Relaxed surfaces of GdCu5In (R-3m)

Miller indices refer to the conventional cell with roughly a = 5.0 Å, c = 30.4 Å. A slab's termination, or an adsorbate's site, needn't be the most stable one. Unless it was free, the lattice is the bulk crystal's, which may come from another functional.

A (01-18) slab (40 Cu, 8 Gd and 8 In atoms, net moment 59.1 μB), relaxed in r2SCAN:
56
Lattice="4.9585 0 0 0 15.2731 0 0 0 26.9892" pbc="T T F"
Cu 0 3.266 7.871
Cu 0 5.623 8.337
Cu 2.479 14.827 8.273
In 0 9.814 9.002
Cu 1.235 1.531 9.127
Cu 3.723 1.531 9.127
Gd 2.479 4.504 9.252
In 0 14.283 9.28
Cu 1.239 7.465 9.404
Cu 3.72 7.465 9.404
Gd 2.479 12.141 9.396
Cu 0 3.357 10.227
Cu 2.479 9.365 10.293
Cu 2.479 15.19 10.587
Cu 0 5.842 10.781
Cu 0 11.642 10.897
Cu 2.479 2.344 11.123
In 2.479 6.68 11.723
Cu 1.237 13.524 11.919
Cu 3.722 13.524 11.919
Gd 0 1.209 12.124
Cu 1.246 4.203 12.199
Cu 3.712 4.203 12.199
Gd 0 8.852 12.191
In 2.479 11.008 12.392
Cu 2.479 0.113 13.025
Cu 0 6.082 13.259
Cu 0 11.893 13.377
Cu 2.479 2.556 13.612
Cu 2.479 8.366 13.73
Cu 0 14.336 13.964
In 0 3.44 14.597
Gd 2.479 5.597 14.798
Cu 1.233 10.246 14.79
Cu 3.725 10.246 14.79
Gd 2.479 13.24 14.866
Cu 1.242 0.924 15.07
Cu 3.716 0.924 15.07
In 0 7.768 15.266
Cu 0 12.105 15.867
Cu 2.479 2.806 16.092
Cu 2.479 8.606 16.208
Cu 0 14.531 16.402
Cu 0 5.084 16.697
Cu 2.479 11.092 16.762
Gd 0 2.307 17.593
Cu 1.241 6.983 17.586
Cu 3.718 6.983 17.586
In 2.479 0.166 17.709
Gd 0 9.944 17.737
Cu 1.244 12.917 17.862
Cu 3.714 12.917 17.862
In 2.479 4.635 17.987
Cu 2.479 8.825 18.652
Cu 0 14.895 18.716
Cu 2.479 11.182 19.118

A (0 1 -1 11) slab (50 Cu, 10 Gd and 10 In atoms, net moment 73.9 μB), relaxed in r2SCAN with the first 28 atoms held:
70
Lattice="4.9585 0 0 2.4792 18.7097 0 0 0 28.3073" pbc="T T F"
Cu 4.958 10.784 12.144
In 2.479 5.744 12.242
Cu 1.242 3.239 12.316
Cu 3.716 3.239 12.316
Cu 2.479 14.301 12.329
Cu 4.958 17.815 12.498
Gd 4.958 7.868 12.901
Cu 2.479 16.631 13.304
Cu 2.479 1.436 13.473
Cu 3.716 12.498 13.486
Cu 6.201 12.498 13.486
In 2.479 9.992 13.56
Cu 4.958 4.953 13.659
Gd 4.958 15.416 14.061
Cu 2.479 7.17 14.463
In 4.958 2.131 14.562
Cu 4.958 10.687 14.649
Cu 3.716 18.335 14.636
Cu 6.201 18.335 14.636
Cu 2.479 14.201 14.818
Gd 2.479 4.255 15.221
Cu 4.958 13.018 15.624
Cu 1.237 8.884 15.806
Cu 3.722 8.884 15.806
Cu 2.479 16.532 15.793
In 4.958 6.378 15.88
Cu 2.479 1.339 15.978
Gd 2.479 11.803 16.381
Cu 4.958 2.962 7.907
Cu 4.958 5.23 8.728
Cu 1.221 1.024 8.903
Cu 3.737 1.024 8.903
In 2.479 17.232 9.017
Gd 2.479 4.01 9.48
Cu 2.479 14.475 9.932
In 4.958 9.31 9.957
Cu 4.958 17.957 10.014
Cu 1.237 6.909 10.063
Cu 3.721 6.909 10.063
Cu 4.958 2.714 10.23
Gd 2.479 11.565 10.751
Cu 2.479 1.558 10.946
In 4.958 13.656 10.977
Cu 4.958 5.078 11.17
Cu 2.479 8.679 11.209
Cu 3.735 16.148 11.196
Cu 6.182 16.148 11.196
Gd 4.958 0.376 11.852
In 4.958 17.222 16.831
Cu 4.958 3.455 16.878
Cu 2.479 7.032 16.953
Cu 3.708 14.701 16.977
Cu 6.209 14.701 16.977
Cu 4.958 10.545 17.161
Gd 4.958 0.626 17.468
Cu 2.479 9.403 17.892
Cu 1.246 5.183 18.055
Cu 3.712 5.183 18.055
Cu 4.958 12.87 18.064
In 2.479 2.777 18.283
Cu 2.479 16.469 18.294
Gd 4.958 8.114 18.661
Cu 2.479 0.153 18.821
Cu 3.711 11.064 19.256
Cu 6.206 11.064 19.256
Cu 2.479 6.865 19.391
In 2.479 13.618 19.533
Gd 4.958 15.677 19.554
Cu 2.479 9.129 20.219
Cu 4.958 12.901 20.407
